Relaxed point defects in Mg2TiO4 (Imma)

Each is one defect in a periodic cell, named by the atoms that it adds and removes. Nearby atoms may have rearranged, and its site needn't be the most stable one. Unless it was free, the lattice is the bulk crystal's, which may come from another functional.

One O vacancy (Mg24O47Ti12), loosely relaxed in r2SCAN:
83
Lattice="5.9318 0 8.462 5.9318 0 -8.462 2.9659 8.9553 4.231" pbc="T T T"
O 5.957 0.098 -6.541
Mg 7.416 1.495 -6.334
O 4.314 1.492 -4.256
Ti 2.974 0.003 -4.23
O 7.567 1.493 -4.244
O 7.562 4.465 -4.212
Mg 5.931 1.492 -3.075
O 8.907 3.081 -2.298
O 8.894 5.886 -2.313
Mg 4.453 4.474 -2.115
Mg 7.416 4.479 -2.11
O 5.938 3.076 -1.928
O 5.93 5.878 -1.926
Mg 8.899 1.492 -1.154
Mg 8.901 7.463 -1.153
Mg 2.911 1.494 -1.123
Ti 5.927 0.001 -0.002
O 4.596 1.493 0.014
O 7.271 1.493 0.014
O 10.553 1.492 0.009
Ti 5.929 2.986 -0.003
Ti 11.826 2.997 -0.006
O 4.593 4.477 -0.017
O 7.269 4.482 -0.018
O 10.511 4.501 -0.023
Ti 5.93 5.966 0
O 7.272 7.463 0.018
O 10.528 7.477 0.018
Mg 2.955 4.463 1.142
Mg 8.881 4.485 1.158
O 5.939 0.09 1.925
O 5.94 2.895 1.925
O 11.885 2.887 1.919
O 5.935 6.063 1.927
O 11.859 6.055 1.919
O 5.938 8.874 1.922
O 11.873 8.861 1.931
Mg 4.46 1.493 2.118
Mg 7.426 1.492 2.109
Mg 10.397 1.492 2.12
Mg 4.456 7.466 2.12
Mg 7.418 7.466 2.116
Mg 10.383 7.463 2.119
O 2.974 0.097 2.309
O 8.914 0.09 2.295
O 2.977 2.89 2.312
O 8.914 2.894 2.295
O 2.965 6.057 2.295
O 8.897 6.064 2.305
O 8.903 8.864 2.304
Mg 5.933 4.478 3.079
Mg 11.866 4.475 3.077
O 4.307 1.492 4.219
O 7.565 1.493 4.204
Ti 2.972 2.971 4.24
Ti 8.903 2.984 4.231
O 4.306 4.484 4.248
O 7.565 4.474 4.247
O 10.239 4.478 4.249
Ti 2.955 5.944 4.217
Ti 8.898 5.972 4.231
O 13.477 7.443 4.206
O 4.304 7.468 4.206
O 7.56 7.463 4.214
O 10.234 7.459 4.212
Ti 14.8 8.922 4.23
Mg 5.944 1.491 5.386
Mg 5.923 7.476 5.373
Mg 11.847 7.455 5.387
O 8.904 3.068 6.153
O 8.902 5.878 6.157
Mg 4.451 4.494 6.329
Mg 7.422 4.475 6.354
O 5.937 3.073 6.532
O 5.932 5.885 6.525
Mg 8.899 7.462 7.31
O 7.272 4.476 8.436
Ti 5.923 5.973 8.45
O 7.273 7.459 8.478
O 10.532 7.466 8.477
Ti 5.939 8.948 8.467
Mg 7.415 7.449 10.559
O 8.904 8.866 10.765

One O vacancy (Mg24O47Ti12, charge +1, atomic moments summing to 0.4 μB), loosely relaxed in r2SCAN:
83
Lattice="5.9318 0 8.462 5.9318 0 -8.462 2.9659 8.9553 4.231" pbc="T T T"
O 4.308 1.494 -4.263
O 7.563 1.499 -4.26
Ti 8.894 0.028 -4.217
O 7.564 4.49 -4.213
Ti 8.898 5.985 -4.218
Mg 5.927 1.491 -3.08
O 8.905 3.068 -2.304
O 8.901 5.886 -2.297
Mg 4.45 4.476 -2.113
Mg 7.409 4.469 -2.114
Mg 10.38 4.469 -2.11
O 5.932 3.071 -1.927
O 5.94 5.882 -1.934
Mg 2.976 1.48 -1.14
Mg 8.887 1.486 -1.138
Mg 8.891 7.407 -1.097
O 4.597 1.491 0.025
O 7.266 1.488 0.026
Ti 5.924 2.989 0.002
Ti 11.858 3.023 0.018
O 10.525 4.446 -0.003
O 4.596 4.481 -0.023
O 7.274 4.481 -0.028
Ti 5.945 5.963 -0.014
Ti 11.859 6.007 -0.004
O 7.273 7.464 0.026
O 10.52 7.452 0.028
O 1.329 1.438 0.058
O 10.533 1.438 0.057
Mg 2.984 4.495 1.151
Mg 8.877 4.486 1.161
O 5.929 0.089 1.931
O 5.931 2.895 1.926
O 11.857 6.038 1.927
O 5.937 6.055 1.922
O 5.923 8.861 1.928
O 11.869 8.857 1.929
O 11.863 2.83 1.955
Mg 4.457 1.49 2.112
Mg 7.409 1.492 2.117
Mg 1.548 1.556 2.106
Mg 10.311 1.554 2.111
Mg 4.474 7.428 2.089
Mg 13.323 7.424 2.1
Mg 7.415 7.463 2.123
Mg 10.374 7.454 2.131
O 2.929 0.091 2.309
O 8.934 0.094 2.298
O 2.989 2.917 2.306
O 8.873 2.912 2.307
O 2.968 6.074 2.313
O 8.894 6.059 2.313
O 8.9 8.865 2.307
Mg 5.942 4.478 3.073
Mg 11.852 4.456 3.088
Ti 8.891 0.008 4.235
O 4.293 1.491 4.205
O 7.561 1.483 4.202
Ti 2.973 3.019 4.235
Ti 8.898 2.994 4.244
Ti 8.884 5.981 4.24
O 4.284 7.501 4.222
O 7.553 7.459 4.22
O 10.235 7.458 4.22
O 13.513 7.497 4.218
Ti 8.905 8.952 4.231
O 4.311 4.492 4.26
O 7.554 4.471 4.265
O 10.226 4.467 4.256
Mg 5.935 1.529 5.325
Mg 5.928 7.462 5.386
Mg 11.866 7.469 5.379
O 8.889 3.061 6.166
O 8.892 5.871 6.166
Mg 7.419 4.469 6.355
O 5.924 5.865 6.545
O 5.929 3.044 6.563
Mg 8.905 7.46 7.307
Ti 5.934 0.035 8.287
O 7.259 4.448 8.464
O 7.261 7.449 8.475
O 10.535 7.463 8.472
O 8.894 8.864 10.689

One O vacancy (Mg52O103Ti26, charge +2), relaxed in r2SCAN:
181
Lattice="-8.8977 8.9553 4.231 -5.9318 -11.9404 0 -2.9659 -2.9851 12.693" pbc="T T T"
Mg -3.038 -1.516 1.198
O -5.875 -9.079 1.879
O -5.95 -5.874 1.911
O -5.944 -3.058 1.916
O -5.939 0.069 1.907
Mg -7.412 -10.447 2.114
Mg -4.457 -4.474 2.143
Mg -7.436 -4.447 2.104
Mg -4.443 1.487 2.114
O -8.88 -9.042 2.288
O -8.902 -5.842 2.302
O -2.971 -3.095 2.307
O -2.942 0.092 2.288
Mg -5.912 -7.459 3.069
Mg -5.917 -1.49 3.096
Mg -5.917 4.457 3.071
O -7.532 -10.446 4.195
Ti -8.878 -8.968 4.229
O -10.219 -7.462 4.233
O -7.55 -7.46 4.231
O -4.299 -7.471 4.25
Ti -8.899 -5.989 4.231
O -13.552 -4.464 4.236
O -10.229 -4.477 4.231
O -7.555 -4.456 4.199
O -4.298 -4.477 4.216
Ti -2.942 -2.992 4.236
O -4.279 -1.488 4.243
O -1.605 -1.492 4.235
Ti -2.949 -0.009 4.228
O -10.237 1.482 4.229
O -7.56 1.46 4.203
O -4.285 1.49 4.201
Ti -8.936 2.898 4.247
O -10.215 4.457 4.24
O -7.536 4.462 4.248
Ti -8.822 5.837 4.216
Ti -8.885 -3.025 4.29
O -10.208 -1.497 4.307
O -7.542 -1.497 4.271
Ti -8.859 -0.047 4.279
Mg -5.934 -10.452 5.414
Mg -11.882 -4.457 5.383
Mg -5.922 -4.474 5.382
Mg -11.897 1.465 5.385
Mg -5.914 1.49 5.376
O -8.891 -8.864 6.143
O -8.886 -6.058 6.147
O -14.771 -2.861 6.109
O -2.939 -0.083 6.146
O -8.9 5.882 6.139
O -8.891 -2.895 6.183
O -2.945 -2.893 6.153
O -8.892 -0.094 6.178
O -8.886 3.068 6.154
Mg -10.38 -7.458 6.341
Mg -7.407 -7.466 6.338
Mg -4.45 -7.465 6.347
Mg -4.428 -1.488 6.349
Mg -10.385 4.47 6.343
Mg -10.403 -1.496 6.357
Mg -7.393 -1.496 6.369
Mg -7.409 4.471 6.36
O -5.938 -8.866 6.548
O -11.867 -6.051 6.531
O -5.93 -6.06 6.527
O -11.898 -2.88 6.544
O -5.912 -2.892 6.537
Mg -13.369 -1.494 6.538
O -11.898 -0.113 6.54
O -5.913 -0.087 6.537
O -11.871 3.062 6.529
O -5.928 3.075 6.525
Mg -8.898 -10.442 7.304
Mg -14.797 -4.479 7.303
Mg -8.887 -4.491 7.324
Mg -8.89 1.496 7.328
O -10.527 -7.46 8.435
O -7.271 -7.457 8.437
Ti -5.943 -5.967 8.444
O -10.52 -1.493 8.447
O -7.246 -1.488 8.448
O -10.519 4.471 8.438
O -7.27 4.482 8.439
O -7.284 -10.455 8.495
O -10.515 -10.439 8.477
Ti -5.927 -8.938 8.472
Ti -11.866 -5.975 8.461
O -13.191 -4.473 8.494
O -10.518 -4.474 8.477
O -7.253 -4.47 8.476
O -4.582 -4.479 8.473
Ti -11.842 -2.997 8.493
Ti -5.905 -2.977 8.46
O -13.194 -1.498 8.514
O -4.57 -1.486 8.454
Ti -11.837 0.009 8.491
Ti -5.917 0 8.461
O -10.523 1.484 8.482
O -7.259 1.492 8.481
Ti -11.871 2.984 8.459
Ti -5.936 2.987 8.451
Mg -8.898 -7.469 9.601
Mg -8.883 -1.48 9.602
Mg -2.94 -1.491 9.644
Mg -8.893 4.479 9.615
O -11.87 -9.034 10.379
O -5.944 -9.045 10.403
O -11.849 -5.877 10.393
O -5.922 -5.884 10.375
O -11.842 -3.086 10.41
O -5.899 -3.078 10.39
O -11.856 0.095 10.399
O -5.913 0.104 10.393
O -11.864 2.892 10.382
Mg -10.393 -10.408 10.53
Mg -10.346 -4.484 10.547
Mg -4.449 -4.513 10.524
Mg -7.41 -10.465 10.616
Mg -16.295 -4.479 10.571
Mg -13.323 -4.482 10.608
Mg -7.387 -4.475 10.561
Mg -10.38 1.502 10.58
Mg -7.413 1.497 10.578
O -8.867 -3.07 10.745
O -8.897 -11.874 10.842
O -8.903 -9.053 10.774
O -14.805 -5.877 10.779
O -8.865 -5.89 10.757
O -14.805 -3.089 10.785
O -2.959 -3.049 10.841
O -8.896 0.092 10.771
O -8.906 2.901 10.774
Mg -11.872 -7.462 11.538
Mg -5.906 -7.451 11.527
Mg -11.873 -1.49 11.545
Mg -5.919 -1.487 11.524
Mg -11.865 4.474 11.529
O -10.184 -4.471 12.606
Ti -9.136 -11.735 12.714
O -7.631 -10.461 12.702
O -10.353 -10.4 12.674
Ti -8.845 -8.822 12.68
O -13.503 -7.473 12.712
O -7.533 -7.458 12.713
O -10.227 -7.437 12.702
Ti -14.862 -5.984 12.688
Ti -8.882 -5.897 12.678
O -16.173 -4.478 12.67
O -7.545 -4.472 12.658
O -4.41 -4.524 12.672
Ti -3.197 -3.189 12.713
Ti -14.867 -2.957 12.69
Ti -8.853 -2.924 12.655
O -13.502 -1.484 12.712
O -10.233 -1.506 12.706
O -7.544 -1.486 12.703
O -4.247 -1.492 12.714
Ti -8.921 0.03 12.694
O -13.495 1.488 12.678
O -10.245 1.489 12.678
O -7.585 1.499 12.677
Ti -8.904 2.998 12.695
O -10.251 4.488 12.726
O -13.495 -4.481 12.8
Mg -11.71 -4.475 13.748
Mg -11.868 1.481 13.849
Mg -11.955 -10.417 13.889
O -14.84 -6.084 14.625
O -14.838 -2.874 14.627
O -8.897 -0.108 14.617
O -8.909 3.066 14.631
Mg -13.361 -7.477 14.814
Mg -13.354 -1.477 14.801
Mg -10.39 -1.523 14.8
Mg -10.374 4.495 14.844
O -11.958 -5.973 15.004
O -11.955 -2.977 15.001
O -11.856 -0.111 15.003
O -11.862 3.08 15.003
Mg -13.968 -4.481 15.222
